Relaxed structures: In0.75Ga0.25As/AlAs0.25Sb0.75 on AlAs0.25Sb0.75(001)

Each layer is strained to the substrate's lattice, and an alloy is one quasirandom cell.

A superlattice of the two layers (Al24As30Ga5In19Sb18), relaxed in r2SCAN:
96
Lattice="8.5419 0 0 0 8.5419 0 0 0 35.8324" pbc="T T T"
In 0.039 4.212 0.647
In 0.009 0.06 0.697
Ga 4.237 4.278 0.688
In 4.27 8.523 0.735
As 2.239 4.279 2.146
As 6.308 4.27 2.067
As 6.41 0.007 2.218
As 2.139 8.536 2.242
In 2.203 2.158 3.709
In 6.339 2.176 3.682
In 2.179 6.386 3.749
In 6.367 6.372 3.679
As 8.534 2.155 5.115
As 8.516 6.395 5.178
As 4.279 2.143 5.323
As 4.304 6.405 5.34
Ga 4.289 0.02 6.67
In 8.51 0.031 6.657
In 8.514 4.249 6.664
Ga 4.288 4.257 6.665
As 2.239 0.003 8.048
As 2.233 4.272 8.02
As 6.288 0.103 8.137
As 6.299 4.18 8.109
In 2.188 2.156 9.561
Ga 6.331 2.162 9.551
In 2.202 6.389 9.561
In 6.344 6.395 9.552
As 8.428 2.145 10.896
As 8.538 6.406 10.984
As 4.368 2.235 11.073
As 4.28 6.308 11.164
In 4.294 0.024 12.527
In 8.513 0.026 12.466
Ga 4.309 4.251 12.537
In 8.504 4.253 12.486
As 2.225 4.25 13.89
As 2.119 0.017 13.978
As 6.317 4.272 14.001
As 6.419 8.539 14.044
In 2.15 2.158 15.481
In 2.164 6.381 15.454
In 6.392 2.132 15.551
In 6.38 6.41 15.564
As 0.03 2.133 17.046
As 0.041 6.409 17.025
As 4.239 2.115 17.081
As 4.23 6.422 17.106
Al 0.019 4.279 18.304
Al 4.16 0.017 18.436
Al 4.252 4.251 18.359
Al 0.103 8.534 18.36
Sb 6.431 0.007 19.841
As 2.101 0.017 19.857
Sb 2.111 4.263 19.893
Sb 6.431 4.256 19.859
Al 2.033 2.03 21.347
Al 2.121 6.523 21.296
Al 6.525 2.122 21.425
Al 6.415 6.41 21.381
As 0.026 2.111 22.841
Sb 4.26 2.114 22.821
Sb 0.021 6.417 22.91
Sb 4.247 6.422 22.892
Al 0.002 0.129 24.336
Al 0.019 4.13 24.314
Al 4.275 0.033 24.424
Al 4.258 4.233 24.399
Sb 2.116 0.062 25.928
Sb 6.432 0.062 25.931
Sb 2.114 4.199 25.934
Sb 6.431 4.205 25.932
Al 2.119 6.406 27.378
Al 6.427 6.42 27.402
Al 2.135 2.126 27.583
Al 6.409 2.114 27.6
As 0.017 2.1 28.936
As 4.255 2.108 28.926
Sb 4.258 6.424 28.94
Sb 0.017 6.433 28.955
Al 4.267 4.136 30.337
Al 0.009 4.151 30.313
Al 0.094 0.114 30.441
Al 4.173 0.129 30.429
As 2.137 0.081 31.885
Sb 6.4 0.067 31.903
Sb 2.123 4.222 31.874
Sb 6.425 4.198 31.869
Al 2.152 6.518 33.239
Al 6.39 6.391 33.341
Al 2.052 2.056 33.424
Al 6.513 2.145 33.537
Sb 0.029 6.432 34.801
As 0.042 2.112 34.875
Sb 4.251 2.198 34.931
Sb 4.241 6.338 34.871
